Relaxed surfaces of Ti7O13 (P-1)

Miller indices refer to the conventional cell with roughly a = 5.5 Å, b = 7.1 Å, c = 11.3 Å, alpha = 83.7°, beta = 89.5°, gamma = 71.5°. A slab's termination, or an adsorbate's site, needn't be the most stable one. Unless it was free, the lattice is the bulk crystal's, which may come from another functional.

A (103) slab with H added as an adsorbate (HO78Ti42, net moment 7 μB), relaxed in r2SCAN+U with the first 38 atoms held:
121
Lattice="7.1472 0 0 3.0852 19.7128 0 0 0 23.8042" pbc="T T F"
O 3.062 2.652 6.142
O 4.273 5.435 6.24
O 5.696 18.05 6.417
O 5.472 8.118 6.482
O 6.553 10.868 6.623
O 7.613 13.624 6.809
O 8.388 16.41 6.839
O 9.757 19.122 6.866
O 4.299 0.468 7.011
Ti 7.6 18.152 7.009
O 0.678 2.029 7.204
O 5.568 3.076 7.219
Ti 3.696 4.015 7.201
Ti 6.058 1.169 7.39
Ti 2.59 1.425 7.386
O 1.848 4.737 7.381
O 6.697 5.743 7.42
Ti 4.923 6.648 7.433
Ti 4.233 18.279 7.423
O 7.927 8.597 7.53
O 3.118 7.544 7.648
Ti 6.111 9.357 7.616
O 1.964 11.237 7.638
Ti 7.272 3.932 7.655
Ti 7.355 12.012 7.733
Ti 1.312 6.655 7.846
Ti 8.338 14.911 7.818
O 4.231 10.223 7.923
O 2.95 13.896 7.946
Ti 2.48 9.266 8.054
Ti 4.682 14.888 8.11
Ti 3.67 11.993 8.231
O 5.375 12.951 8.248
O 3.972 16.65 8.249
O 4.941 19.558 8.483
O 3.12 2.535 8.668
O 6.596 15.465 8.722
O 4.315 5.182 8.793
O 7.78 18.094 9.028
O 5.64 7.936 9.066
O 6.798 10.65 9.15
O 5.977 1.012 9.196
O 7.893 13.291 9.418
O 7.282 3.841 9.474
O 1.209 6.509 9.702
O 9.026 15.742 9.808
O 2.329 9.247 9.862
O 3.313 12.033 9.984
Ti 6.198 13.84 10.101
O 4.351 14.754 10.097
Ti 7.127 16.678 10.163
O 3.13 18.493 10.307
Ti 2.478 13.88 10.381
Ti 3.58 16.637 10.437
O 5.435 17.403 10.406
Ti 8.42 19.31 10.37
O 3.602 0.361 10.538
O 1.215 1.461 10.594
Ti 4.297 4.983 10.623
Ti 3.049 2.324 10.651
Ti 6.612 2.312 10.668
O 4.877 3.194 10.744
Ti 4.882 19.39 10.675
O 2.503 4.301 10.805
Ti 7.91 5.046 10.896
O 3.77 6.932 10.915
Ti 5.566 7.7 10.874
O 6.069 5.865 10.994
Ti 6.672 10.458 10.96
Ti 2.017 7.67 11.124
O 4.81 9.571 11.247
Ti 2.997 10.512 11.255
O 5.854 12.306 11.365
O 6.852 15.151 11.462
O 7.302 8.588 11.559
O 7.941 17.8 11.564
O 5.958 0.785 11.865
O 8.4 11.061 11.951
O 7.246 3.627 12.134
O 2.36 13.666 12.22
O 3.522 16.47 12.25
O 1.414 6.201 12.408
O 4.849 19.191 12.521
O 2.957 2.114 12.645
O 2.601 8.927 12.679
O 4.267 4.807 12.906
O 5.217 7.624 13.086
O 3.753 11.445 13.096
Ti 5.462 12.35 13.119
Ti 4.468 9.446 13.235
Ti 6.683 15.111 13.291
O 6.165 10.393 13.415
O 4.951 14.099 13.441
Ti 7.837 17.688 13.438
Ti 7.978 9.368 13.499
Ti 8.889 12.246 13.526
Ti 3.096 15.03 13.633
Ti 5.947 0.694 13.667
O 7.217 13.073 13.723
O 6.039 16.829 13.652
O 8.336 15.769 13.834
Ti 3.484 3.195 13.935
Ti 7.146 3.437 13.914
Ti 4.212 17.701 13.896
O 9.589 18.606 13.896
O 7.303 19.606 13.93
Ti 4.907 6.087 13.957
Ti 2.384 0.6 14.097
O 0.499 1.58 14.1
O 5.39 2.621 14.136
Ti 1.49 6.138 14.218
O 1.753 4.19 14.329
O 6.607 5.297 14.489
O 7.91 7.872 14.501
O 8.639 10.699 14.526
O 3.262 6.392 14.807
O 2.593 13.402 14.852
O 3.708 16.27 14.857
O 4.874 18.94 15.085
O 3.004 1.991 15.174
H 9.202 13.616 15.621

A (103) slab with H added as an adsorbate (HO78Ti42, net moment 5 μB), relaxed in r2SCAN+U with the first 38 atoms held:
121
Lattice="7.1472 0 0 3.0852 19.7128 0 0 0 23.8042" pbc="T T F"
O 3.062 2.652 6.142
O 4.273 5.435 6.24
O 5.696 18.05 6.417
O 5.472 8.118 6.482
O 6.553 10.868 6.623
O 7.613 13.624 6.809
O 8.388 16.41 6.839
O 9.757 19.122 6.866
O 4.299 0.468 7.011
Ti 7.6 18.152 7.009
O 0.678 2.029 7.204
O 5.568 3.076 7.219
Ti 3.696 4.015 7.201
Ti 6.058 1.169 7.39
Ti 2.59 1.425 7.386
O 1.848 4.737 7.381
O 6.697 5.743 7.42
Ti 4.923 6.648 7.433
Ti 4.233 18.279 7.423
O 7.927 8.597 7.53
O 3.118 7.544 7.648
Ti 6.111 9.357 7.616
O 1.964 11.237 7.638
Ti 7.272 3.932 7.655
Ti 7.355 12.012 7.733
Ti 1.312 6.655 7.846
Ti 8.338 14.911 7.818
O 4.231 10.223 7.923
O 2.95 13.896 7.946
Ti 2.48 9.266 8.054
Ti 4.682 14.888 8.11
Ti 3.67 11.993 8.231
O 5.375 12.951 8.248
O 3.972 16.65 8.249
O 4.941 19.558 8.483
O 3.12 2.535 8.668
O 6.596 15.465 8.722
O 4.315 5.182 8.793
O 5.639 7.926 9.048
O 7.769 18.099 9.027
O 5.973 1.008 9.197
O 6.806 10.657 9.156
O 7.896 13.301 9.415
O 7.278 3.847 9.476
O 1.221 6.513 9.704
O 9.026 15.75 9.805
O 2.33 9.251 9.858
O 3.305 12.036 9.981
Ti 6.202 13.837 10.095
O 4.352 14.753 10.092
Ti 7.118 16.687 10.156
O 3.119 18.475 10.318
Ti 2.484 13.884 10.363
Ti 3.572 16.619 10.447
O 5.424 17.395 10.404
Ti 8.413 19.319 10.374
O 3.592 0.357 10.543
O 1.201 1.456 10.598
Ti 4.301 5.011 10.626
Ti 3.04 2.339 10.653
Ti 6.595 2.323 10.668
O 4.867 3.201 10.748
Ti 4.872 19.395 10.665
O 2.502 4.31 10.81
Ti 7.899 5.071 10.897
O 3.768 6.936 10.924
Ti 5.557 7.761 10.861
O 6.066 5.887 11.012
Ti 6.673 10.442 10.974
Ti 2.021 7.688 11.133
O 4.816 9.589 11.19
Ti 3.013 10.502 11.261
O 5.846 12.306 11.359
O 7.313 8.583 11.534
O 6.84 15.158 11.46
O 7.93 17.799 11.567
O 5.951 0.785 11.866
O 8.42 11.021 11.957
O 7.239 3.632 12.128
O 2.349 13.676 12.18
O 3.523 16.415 12.264
O 1.412 6.202 12.404
O 4.841 19.163 12.518
O 2.946 2.113 12.651
O 2.664 8.944 12.693
O 4.277 4.821 12.917
O 5.178 7.726 13.103
O 3.797 11.367 13.12
Ti 5.474 12.351 13.103
O 6.172 10.388 13.331
Ti 6.68 15.095 13.279
Ti 4.452 9.456 13.407
O 4.92 14.126 13.381
Ti 7.839 17.684 13.436
Ti 8.012 9.436 13.5
Ti 8.921 12.332 13.603
Ti 5.942 0.701 13.668
O 7.176 13.11 13.697
Ti 3.053 14.978 13.708
O 6.045 16.814 13.68
O 8.374 15.761 13.792
Ti 3.465 3.208 13.937
Ti 7.134 3.453 13.906
Ti 4.216 17.703 13.869
O 9.588 18.593 13.887
O 7.297 19.594 13.922
Ti 4.884 6.125 13.954
Ti 2.379 0.604 14.091
O 0.489 1.573 14.087
O 5.379 2.611 14.129
Ti 1.461 6.164 14.219
O 1.733 4.176 14.32
O 6.589 5.318 14.469
O 7.93 7.887 14.461
O 8.614 10.741 14.545
O 2.599 13.481 14.701
O 3.252 6.345 14.801
O 3.69 16.231 14.83
H 4.335 9.307 15.109
O 4.861 18.923 15.065
O 2.997 1.985 15.168

A (103) slab with H added as an adsorbate (HO78Ti42, net moment 7 μB), relaxed in r2SCAN+U with the first 38 atoms held:
121
Lattice="7.1472 0 0 3.0852 19.7128 0 0 0 23.8042" pbc="T T F"
O 3.062 2.652 6.142
O 4.273 5.435 6.24
O 5.696 18.05 6.417
O 5.472 8.118 6.482
O 6.553 10.868 6.623
O 7.613 13.624 6.809
O 8.388 16.41 6.839
O 9.757 19.122 6.866
O 4.299 0.468 7.011
Ti 7.6 18.152 7.009
O 0.678 2.029 7.204
O 5.568 3.076 7.219
Ti 3.696 4.015 7.201
Ti 6.058 1.169 7.39
Ti 2.59 1.425 7.386
O 1.848 4.737 7.381
O 6.697 5.743 7.42
Ti 4.923 6.648 7.433
Ti 4.233 18.279 7.423
O 7.927 8.597 7.53
O 3.118 7.544 7.648
Ti 6.111 9.357 7.616
O 1.964 11.237 7.638
Ti 7.272 3.932 7.655
Ti 7.355 12.012 7.733
Ti 1.312 6.655 7.846
Ti 8.338 14.911 7.818
O 4.231 10.223 7.923
O 2.95 13.896 7.946
Ti 2.48 9.266 8.054
Ti 4.682 14.888 8.11
Ti 3.67 11.993 8.231
O 5.375 12.951 8.248
O 3.972 16.65 8.249
O 4.941 19.558 8.483
O 3.12 2.535 8.668
O 6.596 15.465 8.722
O 4.315 5.182 8.793
O 7.769 18.102 9.034
O 5.635 7.934 9.063
O 5.976 1.009 9.195
O 6.8 10.657 9.151
O 7.9 13.302 9.416
O 7.281 3.834 9.471
O 1.215 6.506 9.7
O 9.026 15.753 9.805
O 2.337 9.249 9.859
O 3.308 12.048 9.982
Ti 6.204 13.841 10.095
O 4.349 14.756 10.094
Ti 7.125 16.697 10.153
O 3.12 18.476 10.313
Ti 2.483 13.893 10.365
Ti 3.575 16.616 10.449
O 5.421 17.395 10.4
Ti 8.434 19.329 10.394
O 3.591 0.355 10.548
O 1.204 1.446 10.593
Ti 4.301 5.001 10.614
Ti 4.879 19.394 10.625
Ti 3.041 2.325 10.653
Ti 6.593 2.321 10.675
O 4.864 3.19 10.743
O 2.514 4.301 10.803
Ti 7.911 5.042 10.915
O 3.771 6.922 10.93
Ti 5.573 7.715 10.876
O 6.066 5.867 10.997
Ti 6.677 10.454 10.966
Ti 2.014 7.675 11.125
O 4.812 9.575 11.245
Ti 2.973 10.531 11.266
O 5.844 12.307 11.353
O 7.304 8.586 11.543
O 6.837 15.163 11.456
O 7.927 17.802 11.57
O 5.958 0.79 11.88
O 8.394 11.049 11.948
O 7.265 3.63 12.095
O 2.33 13.709 12.184
O 3.52 16.427 12.276
O 1.415 6.191 12.408
O 4.835 19.152 12.516
O 2.945 2.124 12.664
O 2.612 8.939 12.676
O 4.283 4.769 12.935
O 5.239 7.644 13.085
O 3.751 11.46 13.084
Ti 5.456 12.357 13.098
Ti 4.47 9.46 13.232
Ti 6.673 15.096 13.276
O 6.163 10.425 13.402
O 4.906 14.137 13.389
Ti 7.816 17.688 13.445
Ti 8.008 9.413 13.505
Ti 8.916 12.319 13.6
Ti 5.95 0.741 13.699
O 7.171 13.118 13.696
Ti 3.03 14.948 13.712
O 6.026 16.807 13.681
O 8.363 15.77 13.8
Ti 3.51 3.267 13.872
Ti 7.147 3.432 13.918
Ti 4.148 17.645 13.863
O 9.566 18.576 13.903
O 7.277 19.606 13.94
Ti 2.333 0.489 14.028
Ti 4.942 6.118 13.972
O 0.524 1.475 14.171
O 5.312 2.566 14.196
Ti 1.479 6.141 14.227
O 1.849 4.191 14.405
O 6.649 5.395 14.516
O 7.967 7.903 14.494
O 8.65 10.727 14.543
O 2.575 13.48 14.717
O 3.306 6.413 14.794
O 3.668 16.206 14.852
O 4.86 18.879 15.06
O 2.986 1.956 15.311
H 2.25 2.273 15.843

A (103) slab with H added as an adsorbate (HO78Ti42, net moment 7 μB), relaxed in r2SCAN+U with the first 38 atoms held:
121
Lattice="7.1472 0 0 3.0852 19.7128 0 0 0 23.8042" pbc="T T F"
O 3.062 2.652 6.142
O 4.273 5.435 6.24
O 5.696 18.05 6.417
O 5.472 8.118 6.482
O 6.553 10.868 6.623
O 7.613 13.624 6.809
O 8.388 16.41 6.839
O 9.757 19.122 6.866
O 4.299 0.468 7.011
Ti 7.6 18.152 7.009
O 0.678 2.029 7.204
O 5.568 3.076 7.219
Ti 3.696 4.015 7.201
Ti 6.058 1.169 7.39
Ti 2.59 1.425 7.386
O 1.848 4.737 7.381
O 6.697 5.743 7.42
Ti 4.923 6.648 7.433
Ti 4.233 18.279 7.423
O 7.927 8.597 7.53
O 3.118 7.544 7.648
Ti 6.111 9.357 7.616
O 1.964 11.237 7.638
Ti 7.272 3.932 7.655
Ti 7.355 12.012 7.733
Ti 1.312 6.655 7.846
Ti 8.338 14.911 7.818
O 4.231 10.223 7.923
O 2.95 13.896 7.946
Ti 2.48 9.266 8.054
Ti 4.682 14.888 8.11
Ti 3.67 11.993 8.231
O 5.375 12.951 8.248
O 3.972 16.65 8.249
O 4.941 19.558 8.483
O 3.12 2.535 8.668
O 6.596 15.465 8.722
O 4.315 5.182 8.793
O 7.766 18.103 9.025
O 5.636 7.929 9.062
O 5.976 1.01 9.194
O 6.797 10.654 9.152
O 7.898 13.298 9.414
O 7.281 3.835 9.473
O 1.216 6.502 9.704
O 9.028 15.753 9.804
O 2.34 9.248 9.86
O 3.307 12.045 9.982
Ti 6.205 13.844 10.1
O 4.349 14.756 10.094
Ti 7.129 16.702 10.147
O 3.122 18.474 10.31
Ti 2.48 13.892 10.366
O 5.42 17.402 10.405
Ti 8.435 19.33 10.407
O 3.588 0.354 10.547
Ti 3.578 16.617 10.451
O 1.212 1.455 10.595
Ti 3.047 2.323 10.648
Ti 4.295 4.997 10.614
Ti 4.877 19.392 10.634
Ti 6.594 2.312 10.67
O 4.87 3.197 10.744
O 2.506 4.296 10.807
Ti 7.906 5.044 10.905
O 3.771 6.927 10.927
Ti 5.576 7.714 10.872
O 6.066 5.862 11
Ti 6.675 10.45 10.965
Ti 2.018 7.678 11.126
O 4.817 9.57 11.246
Ti 2.977 10.532 11.269
O 5.854 12.308 11.353
O 6.838 15.17 11.45
O 7.304 8.577 11.534
O 7.931 17.8 11.561
O 5.955 0.783 11.86
O 8.395 11.031 11.954
O 7.256 3.615 12.123
O 2.326 13.703 12.186
O 3.526 16.423 12.276
O 1.418 6.193 12.407
O 4.822 19.175 12.524
O 2.988 2.132 12.668
O 2.617 8.934 12.678
O 4.26 4.794 12.91
O 5.236 7.637 13.097
O 3.76 11.458 13.082
Ti 5.461 12.371 13.099
Ti 4.474 9.469 13.231
Ti 6.68 15.119 13.277
O 6.174 10.421 13.399
O 4.908 14.142 13.378
Ti 7.822 17.683 13.445
Ti 8.012 9.434 13.505
Ti 8.92 12.34 13.603
Ti 5.958 0.777 13.706
O 7.175 13.117 13.704
Ti 3.045 14.965 13.713
O 6.04 16.836 13.694
O 8.38 15.786 13.805
Ti 3.503 3.292 13.875
Ti 7.141 3.398 13.918
Ti 4.132 17.673 13.873
O 9.566 18.542 13.894
O 7.259 19.585 13.939
Ti 2.375 0.49 14.037
Ti 4.932 6.114 13.966
O 0.577 1.593 14.205
O 5.349 2.69 14.22
Ti 1.472 6.162 14.219
O 1.807 4.173 14.376
O 6.644 5.347 14.482
O 7.951 7.893 14.487
O 8.659 10.725 14.546
O 2.584 13.485 14.718
O 3.295 6.392 14.799
O 3.686 16.207 14.854
O 4.842 18.907 15.071
O 3.03 1.982 15.319
H 2.279 2.27 15.848

A (103) slab with H added as an adsorbate (HO78Ti42, net moment 5 μB), relaxed in r2SCAN+U with the first 38 atoms held:
121
Lattice="7.1472 0 0 3.0852 19.7128 0 0 0 23.8042" pbc="T T F"
O 3.062 2.652 6.142
O 4.273 5.435 6.24
O 5.696 18.05 6.417
O 5.472 8.118 6.482
O 6.553 10.868 6.623
O 7.613 13.624 6.809
O 8.388 16.41 6.839
O 9.757 19.122 6.866
O 4.299 0.468 7.011
Ti 7.6 18.152 7.009
O 0.678 2.029 7.204
O 5.568 3.076 7.219
Ti 3.696 4.015 7.201
Ti 6.058 1.169 7.39
Ti 2.59 1.425 7.386
O 1.848 4.737 7.381
O 6.697 5.743 7.42
Ti 4.923 6.648 7.433
Ti 4.233 18.279 7.423
O 7.927 8.597 7.53
O 3.118 7.544 7.648
Ti 6.111 9.357 7.616
O 1.964 11.237 7.638
Ti 7.272 3.932 7.655
Ti 7.355 12.012 7.733
Ti 1.312 6.655 7.846
Ti 8.338 14.911 7.818
O 4.231 10.223 7.923
O 2.95 13.896 7.946
Ti 2.48 9.266 8.054
Ti 4.682 14.888 8.11
Ti 3.67 11.993 8.231
O 5.375 12.951 8.248
O 3.972 16.65 8.249
O 4.941 19.558 8.483
O 3.12 2.535 8.668
O 6.596 15.465 8.722
O 4.315 5.182 8.793
O 7.71 18.049 8.975
O 5.636 7.926 9.067
O 6.004 1.075 9.184
O 6.796 10.645 9.153
O 7.9 13.282 9.415
O 7.282 3.846 9.475
O 1.211 6.502 9.708
O 9.033 15.752 9.817
O 2.331 9.247 9.862
O 3.308 12.037 9.985
Ti 6.203 13.838 10.086
O 4.345 14.754 10.097
Ti 7.166 16.731 10.15
O 3.132 18.459 10.312
Ti 2.479 13.891 10.365
O 5.418 17.402 10.428
Ti 8.45 19.292 10.401
Ti 3.603 16.626 10.451
O 3.573 0.36 10.563
O 1.22 1.462 10.618
Ti 3.056 2.327 10.633
Ti 4.287 4.997 10.61
Ti 4.902 19.398 10.6
Ti 6.608 2.323 10.665
O 4.878 3.211 10.765
O 2.503 4.3 10.819
Ti 7.896 5.038 10.896
O 3.768 6.926 10.937
Ti 5.57 7.711 10.873
O 6.063 5.861 11.019
Ti 6.669 10.447 10.963
Ti 2.011 7.677 11.131
O 4.807 9.565 11.256
Ti 2.968 10.528 11.267
O 5.843 12.298 11.365
O 7.294 8.576 11.547
O 6.82 15.13 11.474
O 7.925 17.734 11.63
O 5.987 0.852 11.926
O 8.384 11.021 11.966
O 7.253 3.617 12.169
O 2.336 13.697 12.198
O 3.535 16.426 12.298
O 1.424 6.196 12.43
O 4.832 19.18 12.532
O 2.988 2.143 12.674
O 2.608 8.931 12.691
O 4.25 4.788 12.945
O 5.225 7.634 13.123
O 3.746 11.454 13.091
Ti 5.456 12.355 13.104
Ti 4.459 9.465 13.239
Ti 6.666 15.076 13.272
O 6.158 10.415 13.42
O 4.909 14.13 13.409
Ti 8.001 9.435 13.509
Ti 7.833 17.697 13.463
Ti 8.932 12.333 13.605
Ti 5.953 0.686 13.689
O 7.175 13.111 13.701
Ti 3.016 14.968 13.714
O 6.028 16.8 13.691
O 8.363 15.753 13.804
Ti 3.542 3.264 13.876
Ti 7.17 3.443 13.936
Ti 4.197 17.629 13.86
O 9.598 18.593 13.924
O 7.282 19.643 13.948
Ti 2.341 0.495 14.013
Ti 4.92 6.117 13.989
O 0.525 1.586 14.168
O 5.377 2.633 14.192
Ti 1.478 6.174 14.226
O 1.788 4.156 14.384
O 6.633 5.312 14.501
O 7.942 7.884 14.5
O 8.651 10.719 14.552
O 2.577 13.482 14.726
O 3.288 6.388 14.827
O 3.667 16.219 14.861
O 4.872 18.909 15.063
O 3.012 1.986 15.314
H 2.285 2.301 15.861

A (103) slab with H added as an adsorbate (HO78Ti42, net moment 7 μB), relaxed in r2SCAN+U with the first 38 atoms held:
121
Lattice="7.1472 0 0 3.0852 19.7128 0 0 0 23.8042" pbc="T T F"
O 3.062 2.652 6.142
O 4.273 5.435 6.24
O 5.696 18.05 6.417
O 5.472 8.118 6.482
O 6.553 10.868 6.623
O 7.613 13.624 6.809
O 8.388 16.41 6.839
O 9.757 19.122 6.866
O 4.299 0.468 7.011
Ti 7.6 18.152 7.009
O 0.678 2.029 7.204
O 5.568 3.076 7.219
Ti 3.696 4.015 7.201
Ti 6.058 1.169 7.39
Ti 2.59 1.425 7.386
O 1.848 4.737 7.381
O 6.697 5.743 7.42
Ti 4.923 6.648 7.433
Ti 4.233 18.279 7.423
O 7.927 8.597 7.53
O 3.118 7.544 7.648
Ti 6.111 9.357 7.616
O 1.964 11.237 7.638
Ti 7.272 3.932 7.655
Ti 7.355 12.012 7.733
Ti 1.312 6.655 7.846
Ti 8.338 14.911 7.818
O 4.231 10.223 7.923
O 2.95 13.896 7.946
Ti 2.48 9.266 8.054
Ti 4.682 14.888 8.11
Ti 3.67 11.993 8.231
O 5.375 12.951 8.248
O 3.972 16.65 8.249
O 4.941 19.558 8.483
O 3.12 2.535 8.668
O 6.596 15.465 8.722
O 4.315 5.182 8.793
O 7.773 18.093 9.035
O 5.638 7.937 9.061
O 5.98 1.011 9.195
O 6.798 10.662 9.155
O 7.899 13.303 9.411
O 7.282 3.836 9.473
O 1.213 6.509 9.7
O 9.037 15.751 9.799
O 2.331 9.255 9.859
O 3.305 12.045 9.983
Ti 6.206 13.846 10.103
O 4.351 14.754 10.091
Ti 7.116 16.675 10.161
Ti 2.481 13.889 10.342
O 3.123 18.469 10.301
Ti 3.581 16.618 10.445
O 5.426 17.4 10.402
Ti 8.435 19.327 10.379
O 3.588 0.347 10.538
O 1.21 1.457 10.593
Ti 4.296 5.001 10.626
Ti 4.879 19.407 10.611
Ti 3.048 2.325 10.66
Ti 6.59 2.315 10.679
O 4.869 3.198 10.739
O 2.506 4.293 10.804
Ti 7.909 5.054 10.897
O 3.767 6.931 10.913
Ti 5.568 7.721 10.874
O 6.07 5.869 10.988
Ti 6.665 10.465 10.973
Ti 2.016 7.681 11.122
O 4.804 9.58 11.241
Ti 2.97 10.531 11.272
O 5.84 12.319 11.35
O 6.858 15.162 11.442
O 7.3 8.589 11.545
O 7.938 17.803 11.576
O 5.953 0.774 11.852
O 8.391 11.058 11.963
O 7.257 3.626 12.121
O 2.314 13.737 12.192
O 3.557 16.401 12.267
O 1.422 6.2 12.398
O 4.804 19.172 12.509
O 2.99 2.086 12.662
O 2.599 8.937 12.676
O 4.276 4.814 12.897
O 5.221 7.635 13.078
O 3.727 11.463 13.1
Ti 5.47 12.398 13.111
Ti 4.465 9.467 13.233
Ti 6.663 14.986 13.281
O 6.161 10.402 13.395
O 4.839 14.146 13.441
Ti 7.863 17.749 13.43
Ti 7.978 9.397 13.499
Ti 8.944 12.263 13.621
Ti 2.957 14.923 13.621
O 6.084 16.89 13.644
Ti 5.942 0.71 13.693
O 7.176 13.056 13.745
Ti 4.336 17.762 13.75
O 8.41 15.873 13.807
Ti 3.525 3.209 13.935
Ti 7.17 3.439 13.912
Ti 4.928 6.099 13.949
O 9.562 18.44 13.899
O 7.24 19.468 13.932
Ti 2.343 0.66 14.116
O 0.575 1.614 14.124
O 5.412 2.702 14.186
Ti 1.499 6.147 14.211
O 1.798 4.193 14.326
O 6.653 5.328 14.472
O 7.925 7.883 14.481
O 8.645 10.698 14.561
O 2.533 13.52 14.711
O 3.287 6.4 14.797
O 3.751 16.208 14.926
O 4.811 18.925 15.045
O 3.056 1.967 15.182
H 3.175 16.464 15.655

A (103) slab with H added as an adsorbate (HO78Ti42, net moment 7 μB), relaxed in r2SCAN+U with the first 38 atoms held:
121
Lattice="7.1472 0 0 3.0852 19.7128 0 0 0 23.8042" pbc="T T F"
O 3.062 2.652 6.142
O 4.273 5.435 6.24
O 5.696 18.05 6.417
O 5.472 8.118 6.482
O 6.553 10.868 6.623
O 7.613 13.624 6.809
O 8.388 16.41 6.839
O 9.757 19.122 6.866
O 4.299 0.468 7.011
Ti 7.6 18.152 7.009
O 0.678 2.029 7.204
O 5.568 3.076 7.219
Ti 3.696 4.015 7.201
Ti 6.058 1.169 7.39
Ti 2.59 1.425 7.386
O 1.848 4.737 7.381
O 6.697 5.743 7.42
Ti 4.923 6.648 7.433
Ti 4.233 18.279 7.423
O 7.927 8.597 7.53
O 3.118 7.544 7.648
Ti 6.111 9.357 7.616
O 1.964 11.237 7.638
Ti 7.272 3.932 7.655
Ti 7.355 12.012 7.733
Ti 1.312 6.655 7.846
Ti 8.338 14.911 7.818
O 4.231 10.223 7.923
O 2.95 13.896 7.946
Ti 2.48 9.266 8.054
Ti 4.682 14.888 8.11
Ti 3.67 11.993 8.231
O 5.375 12.951 8.248
O 3.972 16.65 8.249
O 4.941 19.558 8.483
O 3.12 2.535 8.668
O 6.596 15.465 8.722
O 4.315 5.182 8.793
O 7.722 18.049 8.966
O 5.637 7.934 9.07
O 6.001 1.069 9.19
O 6.796 10.653 9.157
O 7.902 13.288 9.41
O 7.279 3.842 9.47
O 1.214 6.509 9.703
O 9.042 15.755 9.81
O 2.329 9.258 9.862
O 3.308 12.045 9.986
Ti 6.203 13.842 10.088
O 4.345 14.753 10.094
Ti 7.161 16.716 10.148
Ti 2.477 13.893 10.34
O 3.13 18.454 10.309
Ti 3.613 16.627 10.449
O 5.428 17.409 10.419
Ti 8.44 19.276 10.382
O 3.572 0.353 10.556
O 1.209 1.464 10.608
Ti 3.052 2.325 10.647
Ti 4.283 4.999 10.619
Ti 4.899 19.411 10.583
Ti 6.607 2.347 10.658
O 4.873 3.205 10.755
O 2.504 4.295 10.82
Ti 7.892 5.041 10.903
O 3.767 6.932 10.925
Ti 5.565 7.713 10.877
O 6.063 5.868 11.004
Ti 6.669 10.463 10.97
Ti 2.011 7.684 11.121
O 4.804 9.575 11.248
Ti 2.971 10.533 11.271
O 5.839 12.311 11.36
O 6.838 15.131 11.448
O 7.298 8.592 11.557
O 7.942 17.735 11.643
O 5.973 0.85 11.905
O 8.395 11.066 11.968
O 7.237 3.619 12.161
O 2.327 13.742 12.202
O 3.585 16.42 12.294
O 1.421 6.21 12.418
O 4.826 19.185 12.524
O 2.961 2.097 12.67
O 2.596 8.939 12.687
O 4.276 4.795 12.938
O 5.213 7.632 13.096
O 3.74 11.461 13.103
Ti 5.458 12.371 13.106
Ti 4.462 9.463 13.234
Ti 6.688 15.036 13.267
O 6.158 10.413 13.401
O 4.859 14.129 13.415
Ti 7.986 9.403 13.502
Ti 7.865 17.689 13.453
Ti 8.915 12.288 13.621
Ti 3.014 14.91 13.618
Ti 5.959 0.712 13.668
O 7.173 13.054 13.732
O 6.102 16.941 13.684
Ti 4.331 17.787 13.73
O 8.452 15.896 13.837
Ti 3.494 3.214 13.93
Ti 7.155 3.455 13.936
O 9.577 18.555 13.881
O 7.306 19.552 13.933
Ti 4.907 6.104 13.972
Ti 2.381 0.645 14.115
O 0.513 1.567 14.126
O 5.398 2.603 14.16
Ti 1.483 6.161 14.218
O 1.77 4.184 14.335
O 6.622 5.306 14.5
O 7.913 7.888 14.495
O 8.641 10.71 14.559
O 2.548 13.532 14.712
O 3.269 6.401 14.815
O 3.773 16.229 14.918
O 4.837 18.933 15.049
O 3.022 1.983 15.188
H 3.274 16.419 15.717
